Relaxed structures from a DFT study of Ni on Ge's site at the 30° Shockley partial in Ge (Fd-3m)

They can include metastable forms and reference structures, such as a clean host or a free molecule. Learned potentials proposed many of the starting structures, and made any amorphous part.

The defect in the perfect supercell (Ge575Ni, charge -1, net moment 3 μB), relaxed in r2SCAN:
576
Lattice="20.8635 -19.6703 0 20.8635 19.6703 0 0 0 16.0607" pbc="T T T"
Ge 20.861 -17.213 0
Ge 23.179 -16.392 0
Ge 16.226 -13.935 0
Ge 23.182 -13.933 0
Ge 18.544 -13.114 0
Ge 25.5 -13.112 0
Ge 11.589 -10.656 0
Ge 18.545 -10.655 0
Ge 25.503 -10.653 0
Ge 13.907 -9.835 0
Ge 20.864 -9.834 0
Ge 13.908 -7.376 0
Ge 20.865 -7.376 0
Ge 27.83 -7.373 -0.002
Ge 9.269 -6.556 0
Ge 16.226 -6.556 0
Ge 23.184 -6.556 0
Ge 9.27 -4.098 0
Ge 16.227 -4.097 0
Ge 23.185 -4.098 0
Ge 30.152 -4.11 -0.002
Ge 4.631 -3.278 0
Ge 11.588 -3.277 0
Ge 18.545 -3.277 0
Ge 25.504 -3.281 -0.002
Ge 4.633 -0.819 0
Ge 11.589 -0.818 0
Ge 18.544 -0.818 0
Ge 25.502 -0.822 0
Ge 32.453 -0.832 -0.001
Ge 39.403 -0.824 -0.001
Ge 6.951 0.002 0
Ge 13.907 0.003 0
Ge 20.863 0.001 0
Ge 27.821 -0.004 -0.001
Ge 41.721 -0.002 0
Ge 6.954 2.46 0
Ge 13.907 2.462 0
Ge 20.861 2.46 0
Ge 27.817 2.455 0
Ge 34.771 2.454 0
Ge 9.271 3.283 0
Ge 16.224 3.284 0
Ge 23.18 3.279 0
Ge 30.135 3.276 0
Ge 37.088 3.276 0
Ge 9.274 5.742 -0.001
Ge 16.221 5.743 -0.002
Ge 23.178 5.738 0
Ge 30.134 5.735 0
Ge 11.59 6.57 -0.001
Ge 18.54 6.562 0
Ge 25.497 6.557 0
Ge 32.452 6.555 0
Ge 25.496 9.016 0
Ge 20.855 9.837 0.001
Ge 27.814 9.835 0
Ge 13.907 9.878 -0.001
Ge 20.855 12.296 -0.001
Ge 27.815 12.294 0
Ge 16.183 13.1 -0.001
Ge 23.174 13.114 0
Ge 23.176 15.572 0
Ge 18.531 16.387 -0.001
Ge 19.701 -16.393 2.008
Ge 19.703 -13.934 2.008
Ge 26.66 -13.931 2.007
Ge 15.066 -13.114 2.008
Ge 22.021 -13.113 2.008
Ge 15.067 -10.655 2.008
Ge 22.023 -10.654 2.008
Ge 28.984 -10.649 2.005
Ge 10.429 -9.835 2.008
Ge 17.385 -9.835 2.008
Ge 24.342 -9.834 2.007
Ge 31.301 -9.824 1.998
Ge 10.43 -7.377 2.008
Ge 17.386 -7.376 2.008
Ge 24.343 -7.376 2.008
Ge 31.303 -7.364 1.993
Ge 12.748 -6.556 2.008
Ge 19.704 -6.556 2.008
Ge 26.663 -6.558 2.005
Ge 33.632 -6.571 1.969
Ge 5.792 -4.098 2.008
Ge 12.748 -4.097 2.008
Ge 19.705 -4.097 2.008
Ge 26.664 -4.1 2.007
Ge 33.603 -4.111 1.993
Ge 8.11 -3.278 2.008
Ge 15.066 -3.277 2.008
Ge 22.023 -3.278 2.007
Ge 28.985 -3.285 2.001
Ge 35.922 -3.288 1.998
Ge 1.155 -0.82 2.007
Ge 8.111 -0.819 2.008
Ge 15.066 -0.818 2.008
Ge 22.022 -0.819 2.008
Ge 28.979 -0.826 2.007
Ge 35.927 -0.829 2.005
Ge 3.473 0.001 2.008
Ge 10.429 0.003 2.008
Ge 17.385 0.002 2.008
Ge 24.341 -0.001 2.007
Ge 31.296 -0.004 2.005
Ge 38.243 -0.004 2.006
Ge 3.476 2.459 2.008
Ge 10.43 2.462 2.007
Ge 17.384 2.461 2.007
Ge 24.339 2.458 2.008
Ge 31.294 2.455 2.008
Ge 38.247 2.455 2.007
Ge 5.794 3.281 2.008
Ge 12.748 3.283 2.007
Ge 19.702 3.281 2.008
Ge 26.658 3.277 2.007
Ge 33.612 3.276 2.007
Ge 12.747 5.742 2.005
Ge 19.7 5.74 2.007
Ge 26.656 5.736 2.008
Ge 33.612 5.735 2.008
Ge 8.114 6.562 2.006
Ge 15.064 6.564 2.007
Ge 22.019 6.559 2.008
Ge 28.974 6.556 2.008
Ge 15.06 9.024 2
Ge 22.017 9.018 2.007
Ge 28.974 9.015 2.008
Ge 17.378 9.84 2.008
Ge 24.336 9.836 2.008
Ge 17.374 12.298 2
Ge 24.336 12.294 2.008
Ge 19.695 13.114 2.007
Ge 26.654 13.114 2.008
Ge 19.697 15.572 2.005
Ge 22.016 16.391 2.008
Ge 20.861 -17.213 4.015
Ge 23.179 -16.392 4.015
Ge 16.226 -13.935 4.015
Ge 23.182 -13.933 4.015
Ge 18.544 -13.114 4.015
Ge 25.5 -13.112 4.015
Ge 11.589 -10.656 4.015
Ge 18.545 -10.655 4.015
Ge 25.503 -10.653 4.015
Ge 13.907 -9.835 4.015
Ge 20.863 -9.835 4.015
Ge 27.821 -9.833 4.013
Ge 13.908 -7.376 4.015
Ge 20.864 -7.376 4.016
Ge 27.822 -7.374 4.014
Ge 9.27 -6.556 4.015
Ge 16.226 -6.556 4.015
Ge 23.182 -6.556 4.015
Ge 30.143 -6.559 4.008
Ge 9.27 -4.098 4.015
Ge 16.226 -4.097 4.015
Ge 23.184 -4.098 4.015
Ge 30.138 -4.101 4.013
Ge 37.082 -4.1 4.01
Ge 4.632 -3.278 4.016
Ge 11.588 -3.277 4.015
Ge 18.545 -3.277 4.015
Ge 25.503 -3.28 4.014
Ge 32.458 -3.285 4.008
Ge 4.633 -0.819 4.015
Ge 11.589 -0.818 4.015
Ge 18.544 -0.819 4.015
Ge 25.5 -0.821 4.015
Ge 32.452 -0.826 4.014
Ge 39.404 -0.822 4.015
Ge 6.951 0.002 4.015
Ge 13.907 0.003 4.015
Ge 20.863 0.001 4.015
Ge 27.819 -0.003 4.014
Ge 34.77 -0.005 4.013
Ge 6.954 2.461 4.015
Ge 13.907 2.462 4.015
Ge 20.861 2.46 4.015
Ge 27.817 2.456 4.015
Ge 34.77 2.454 4.015
Ge 9.271 3.283 4.015
Ge 16.225 3.282 4.015
Ge 23.18 3.279 4.015
Ge 30.134 3.277 4.015
Ge 37.087 3.276 4.015
Ge 9.273 5.741 4.014
Ge 16.223 5.741 4.014
Ge 23.178 5.738 4.015
Ge 30.134 5.736 4.016
Ge 11.591 6.564 4.014
Ge 18.541 6.56 4.016
Ge 25.497 6.557 4.016
Ge 32.452 6.556 4.015
Ge 11.589 9.023 4.01
Ge 18.54 9.019 4.014
Ge 25.496 9.016 4.016
Ge 13.908 9.84 4.013
Ge 20.858 9.837 4.016
Ge 27.815 9.835 4.016
Ge 13.901 12.298 4.006
Ge 20.857 12.295 4.015
Ge 27.815 12.294 4.015
Ge 16.221 13.111 4.013
Ge 23.176 13.114 4.016
Ge 23.177 15.572 4.015
Ge 18.537 16.389 4.014
Ge 20.858 19.669 4.015
Ge 19.701 -16.393 6.023
Ge 19.703 -13.934 6.023
Ge 26.66 -13.931 6.023
Ge 15.066 -13.114 6.023
Ge 22.021 -13.113 6.023
Ge 15.067 -10.655 6.023
Ge 22.024 -10.654 6.023
Ge 28.979 -10.65 6.023
Ge 10.43 -9.835 6.023
Ge 17.385 -9.835 6.023
Ge 24.342 -9.835 6.023
Ge 10.43 -7.376 6.023
Ge 17.385 -7.376 6.023
Ge 24.343 -7.376 6.023
Ge 31.295 -7.373 6.022
Ge 12.748 -6.556 6.023
Ge 19.703 -6.556 6.023
Ge 26.662 -6.557 6.023
Ge 33.614 -6.558 6.023
Ge 5.792 -4.098 6.023
Ge 12.748 -4.097 6.023
Ge 19.705 -4.097 6.023
Ge 26.661 -4.098 6.023
Ge 33.609 -4.101 6.023
Ge 8.11 -3.277 6.023
Ge 15.066 -3.277 6.023
Ge 22.023 -3.278 6.023
Ge 28.981 -3.282 6.023
Ge 35.929 -3.283 6.023
Ge 1.155 -0.82 6.023
Ge 8.111 -0.819 6.023
Ge 15.066 -0.818 6.023
Ge 22.022 -0.82 6.023
Ge 28.976 -0.823 6.023
Ge 35.926 -0.824 6.023
Ge 3.473 0 6.023
Ge 10.429 0.003 6.023
Ge 17.385 0.001 6.023
Ge 24.341 0 6.023
Ge 31.295 -0.004 6.023
Ge 38.245 -0.003 6.023
Ge 3.476 2.459 6.023
Ge 10.43 2.462 6.023
Ge 17.384 2.46 6.023
Ge 24.339 2.458 6.023
Ge 31.293 2.455 6.023
Ge 38.247 2.456 6.023
Ge 5.794 3.28 6.023
Ge 12.748 3.283 6.023
Ge 19.702 3.28 6.023
Ge 26.658 3.277 6.023
Ge 33.611 3.275 6.023
Ge 12.747 5.742 6.023
Ge 19.701 5.739 6.023
Ge 26.657 5.736 6.023
Ge 33.612 5.735 6.023
Ge 8.114 6.561 6.023
Ge 15.066 6.561 6.023
Ge 22.019 6.558 6.023
Ge 28.974 6.557 6.023
Ge 15.063 9.02 6.024
Ge 22.018 9.017 6.023
Ge 28.975 9.016 6.023
Ge 10.435 9.838 6.023
Ge 17.382 9.838 6.023
Ge 24.337 9.836 6.023
Ge 17.379 12.296 6.024
Ge 24.337 12.294 6.023
Ge 19.698 13.113 6.023
Ge 26.655 13.114 6.023
Ge 19.697 15.572 6.023
Ge 22.016 16.391 6.023
Ge 20.861 -17.213 8.031
Ge 23.179 -16.392 8.031
Ge 16.226 -13.935 8.03
Ge 23.182 -13.933 8.03
Ge 18.544 -13.114 8.031
Ge 25.5 -13.112 8.031
Ge 11.589 -10.656 8.031
Ge 18.545 -10.655 8.03
Ge 25.503 -10.653 8.031
Ge 13.907 -9.835 8.031
Ge 20.863 -9.835 8.03
Ge 27.821 -9.833 8.033
Ge 13.908 -7.376 8.031
Ge 20.864 -7.376 8.03
Ge 27.822 -7.374 8.032
Ge 9.27 -6.556 8.031
Ge 16.226 -6.556 8.031
Ge 23.183 -6.557 8.03
Ge 30.142 -6.559 8.037
Ge 9.27 -4.098 8.031
Ge 16.226 -4.097 8.031
Ge 23.183 -4.098 8.03
Ge 30.138 -4.101 8.032
Ge 37.081 -4.1 8.037
Ge 4.632 -3.278 8.031
Ge 11.588 -3.277 8.031
Ge 18.545 -3.277 8.03
Ge 25.502 -3.28 8.032
Ge 32.457 -3.284 8.037
Ge 4.633 -0.819 8.031
Ge 11.589 -0.818 8.031
Ge 18.544 -0.819 8.031
Ge 25.5 -0.821 8.03
Ge 32.452 -0.825 8.032
Ge 39.404 -0.822 8.032
Ge 6.951 0.002 8.031
Ge 13.907 0.003 8.031
Ge 20.863 0.001 8.03
Ge 27.819 -0.003 8.032
Ge 34.77 -0.005 8.033
Ge 41.721 -0.001 8.031
Ge 6.954 2.461 8.031
Ge 13.907 2.462 8.031
Ge 20.861 2.46 8.031
Ge 27.817 2.456 8.031
Ge 34.77 2.454 8.031
Ge 9.271 3.283 8.031
Ge 16.225 3.282 8.031
Ge 23.18 3.279 8.031
Ge 30.135 3.277 8.031
Ge 37.088 3.276 8.031
Ge 9.273 5.741 8.032
Ge 16.223 5.741 8.032
Ge 23.178 5.738 8.031
Ge 30.134 5.736 8.03
Ge 11.591 6.564 8.032
Ge 18.541 6.56 8.031
Ge 25.497 6.557 8.031
Ge 32.452 6.556 8.03
Ge 11.588 9.023 8.036
Ge 18.539 9.019 8.033
Ge 25.496 9.016 8.031
Ge 13.908 9.841 8.034
Ge 20.858 9.837 8.031
Ge 27.815 9.835 8.031
Ge 13.901 12.299 8.041
Ge 20.857 12.295 8.032
Ge 27.815 12.294 8.031
Ge 16.22 13.111 8.034
Ge 23.176 13.114 8.031
Ge 23.177 15.572 8.031
Ge 18.537 16.389 8.032
Ge 19.701 -16.393 10.038
Ge 19.703 -13.934 10.038
Ge 26.66 -13.931 10.038
Ge 15.066 -13.114 10.038
Ge 22.021 -13.113 10.038
Ge 15.067 -10.655 10.038
Ge 22.023 -10.655 10.038
Ge 28.984 -10.649 10.041
Ge 10.429 -9.835 10.038
Ge 17.385 -9.835 10.038
Ge 24.342 -9.835 10.039
Ge 31.301 -9.824 10.048
Ge 10.43 -7.376 10.039
Ge 17.386 -7.376 10.038
Ge 24.343 -7.376 10.038
Ge 12.748 -6.556 10.038
Ge 19.704 -6.556 10.038
Ge 26.663 -6.558 10.041
Ge 5.792 -4.098 10.038
Ge 12.748 -4.097 10.038
Ge 19.705 -4.097 10.038
Ge 26.664 -4.1 10.039
Ge 8.11 -3.278 10.038
Ge 15.066 -3.277 10.038
Ge 22.024 -3.278 10.038
Ge 28.984 -3.285 10.045
Ge 35.922 -3.289 10.049
Ge 1.155 -0.82 10.039
Ge 8.111 -0.819 10.038
Ge 15.066 -0.818 10.038
Ge 22.023 -0.82 10.038
Ge 28.979 -0.825 10.039
Ge 35.926 -0.829 10.041
Ge 3.473 0.001 10.038
Ge 10.429 0.003 10.039
Ge 17.385 0.002 10.038
Ge 24.341 -0.001 10.039
Ge 31.296 -0.005 10.041
Ge 38.243 -0.004 10.04
Ge 3.476 2.459 10.038
Ge 10.43 2.462 10.039
Ge 17.384 2.461 10.039
Ge 24.339 2.458 10.038
Ge 31.294 2.455 10.038
Ge 38.247 2.455 10.039
Ge 5.794 3.281 10.038
Ge 12.748 3.283 10.039
Ge 19.702 3.281 10.038
Ge 26.658 3.277 10.039
Ge 33.611 3.276 10.039
Ge 12.747 5.742 10.041
Ge 19.7 5.74 10.04
Ge 26.656 5.736 10.038
Ge 33.612 5.735 10.038
Ge 8.114 6.563 10.04
Ge 15.065 6.564 10.04
Ge 22.019 6.559 10.038
Ge 28.975 6.556 10.038
Ge 15.059 9.024 10.048
Ge 22.017 9.017 10.04
Ge 28.974 9.015 10.038
Ge 17.378 9.84 10.039
Ge 24.336 9.835 10.038
Ge 17.373 12.298 10.048
Ge 24.336 12.294 10.039
Ge 19.694 13.113 10.04
Ge 26.654 13.114 10.038
Ge 19.697 15.571 10.041
Ge 22.016 16.391 10.039
Ge 31.302 -7.364 10.051
Ge 33.631 -6.571 10.077
Ge 33.602 -4.11 10.052
Ge 20.861 -17.213 12.046
Ge 23.179 -16.392 12.046
Ge 16.226 -13.935 12.046
Ge 23.182 -13.933 12.046
Ge 18.544 -13.114 12.046
Ge 25.5 -13.112 12.046
Ge 11.589 -10.656 12.046
Ge 18.545 -10.655 12.046
Ge 25.503 -10.653 12.046
Ge 13.907 -9.835 12.046
Ge 20.863 -9.835 12.046
Ge 27.821 -9.831 12.049
Ge 13.908 -7.376 12.046
Ge 20.865 -7.376 12.046
Ge 27.83 -7.373 12.047
Ge 9.269 -6.556 12.046
Ge 16.226 -6.556 12.046
Ge 23.183 -6.557 12.046
Ge 9.27 -4.098 12.046
Ge 16.227 -4.097 12.046
Ge 23.184 -4.098 12.046
Ge 30.152 -4.11 12.047
Ge 4.631 -3.278 12.046
Ge 11.588 -3.277 12.046
Ge 18.545 -3.277 12.046
Ge 25.504 -3.281 12.047
Ge 4.633 -0.819 12.046
Ge 11.589 -0.818 12.046
Ge 18.544 -0.818 12.046
Ge 25.502 -0.822 12.046
Ge 32.454 -0.832 12.048
Ge 39.403 -0.824 12.047
Ge 6.951 0.001 12.046
Ge 13.907 0.003 12.046
Ge 20.863 0.001 12.046
Ge 27.821 -0.004 12.047
Ge 34.768 -0.005 12.049
Ge 41.721 -0.001 12.046
Ge 6.954 2.46 12.046
Ge 13.907 2.462 12.046
Ge 20.861 2.46 12.046
Ge 27.817 2.455 12.046
Ge 34.771 2.454 12.046
Ge 9.271 3.283 12.046
Ge 16.224 3.284 12.046
Ge 23.18 3.279 12.046
Ge 30.135 3.276 12.046
Ge 37.088 3.276 12.046
Ge 9.274 5.742 12.047
Ge 16.222 5.743 12.047
Ge 23.178 5.738 12.046
Ge 30.134 5.735 12.046
Ge 11.59 6.569 12.047
Ge 18.54 6.563 12.046
Ge 25.497 6.557 12.046
Ge 32.452 6.555 12.046
Ge 18.535 9.022 12.05
Ge 25.496 9.016 12.046
Ge 20.855 9.837 12.046
Ge 27.814 9.835 12.046
Ge 13.906 9.88 12.048
Ge 20.855 12.296 12.047
Ge 27.814 12.294 12.046
Ge 16.181 13.1 12.049
Ge 23.174 13.113 12.046
Ge 23.176 15.572 12.046
Ge 18.532 16.387 12.047
Ge 30.158 -6.57 12.08
Ge 37.079 -4.11 12.06
Ge 32.473 -3.294 12.08
Ge 11.597 9.029 12.059
Ge 13.831 12.347 12.179
Ge 19.702 -16.392 14.054
Ge 19.704 -13.933 14.053
Ge 26.66 -13.932 14.053
Ge 15.066 -13.114 14.053
Ge 22.022 -13.112 14.053
Ge 15.067 -10.655 14.053
Ge 22.024 -10.654 14.053
Ge 28.988 -10.647 14.053
Ge 10.429 -9.835 14.053
Ge 17.385 -9.835 14.053
Ge 24.343 -9.834 14.053
Ge 31.297 -9.791 14.053
Ge 10.43 -7.376 14.053
Ge 17.386 -7.376 14.053
Ge 24.345 -7.375 14.053
Ge 31.443 -7.324 14.052
Ge 12.748 -6.556 14.053
Ge 19.705 -6.556 14.053
Ge 26.665 -6.559 14.053
Ni 33.61 -6.552 14.057
Ge 33.611 -4.251 14.053
Ge 5.792 -4.098 14.054
Ge 12.748 -4.097 14.053
Ge 19.705 -4.097 14.053
Ge 26.667 -4.1 14.053
Ge 8.11 -3.277 14.053
Ge 15.067 -3.277 14.053
Ge 22.024 -3.279 14.053
Ge 28.988 -3.287 14.053
Ge 35.889 -3.295 14.053
Ge 1.154 -0.821 14.054
Ge 8.111 -0.819 14.053
Ge 15.067 -0.818 14.053
Ge 22.023 -0.82 14.053
Ge 28.98 -0.828 14.053
Ge 35.925 -0.833 14.053
Ge 3.473 0 14.054
Ge 10.429 0.003 14.053
Ge 17.385 0.003 14.053
Ge 24.342 -0.001 14.053
Ge 31.298 -0.005 14.053
Ge 38.242 -0.004 14.054
Ge 3.475 2.458 14.053
Ge 10.431 2.462 14.053
Ge 17.383 2.462 14.053
Ge 24.34 2.458 14.053
Ge 31.294 2.454 14.053
Ge 38.248 2.456 14.053
Ge 5.793 3.279 14.053
Ge 12.748 3.285 14.053
Ge 19.702 3.281 14.053
Ge 26.658 3.277 14.053
Ge 33.611 3.275 14.053
Ge 12.748 5.744 14.054
Ge 19.699 5.74 14.054
Ge 26.656 5.736 14.054
Ge 33.612 5.735 14.053
Ge 8.114 6.564 14.054
Ge 15.064 6.569 14.053
Ge 22.018 6.559 14.054
Ge 28.975 6.556 14.053
Ge 15.05 9.029 14.053
Ge 22.016 9.018 14.054
Ge 28.974 9.015 14.053
Ge 17.371 9.845 14.054
Ge 24.335 9.836 14.054
Ge 17.366 12.305 14.054
Ge 24.335 12.295 14.054
Ge 19.69 13.112 14.053
Ge 26.654 13.114 14.054
Ge 19.695 15.571 14.054
Ge 22.014 16.39 14.054
Ge 13.834 12.344 15.93
Ge 30.159 -6.571 16.025
Ge 37.078 -4.11 16.047
Ge 32.473 -3.294 16.026
Ge 11.597 9.03 16.047
Ge 27.821 -9.831 16.058
Ge 34.768 -0.005 16.058
Ge 18.535 9.021 16.058
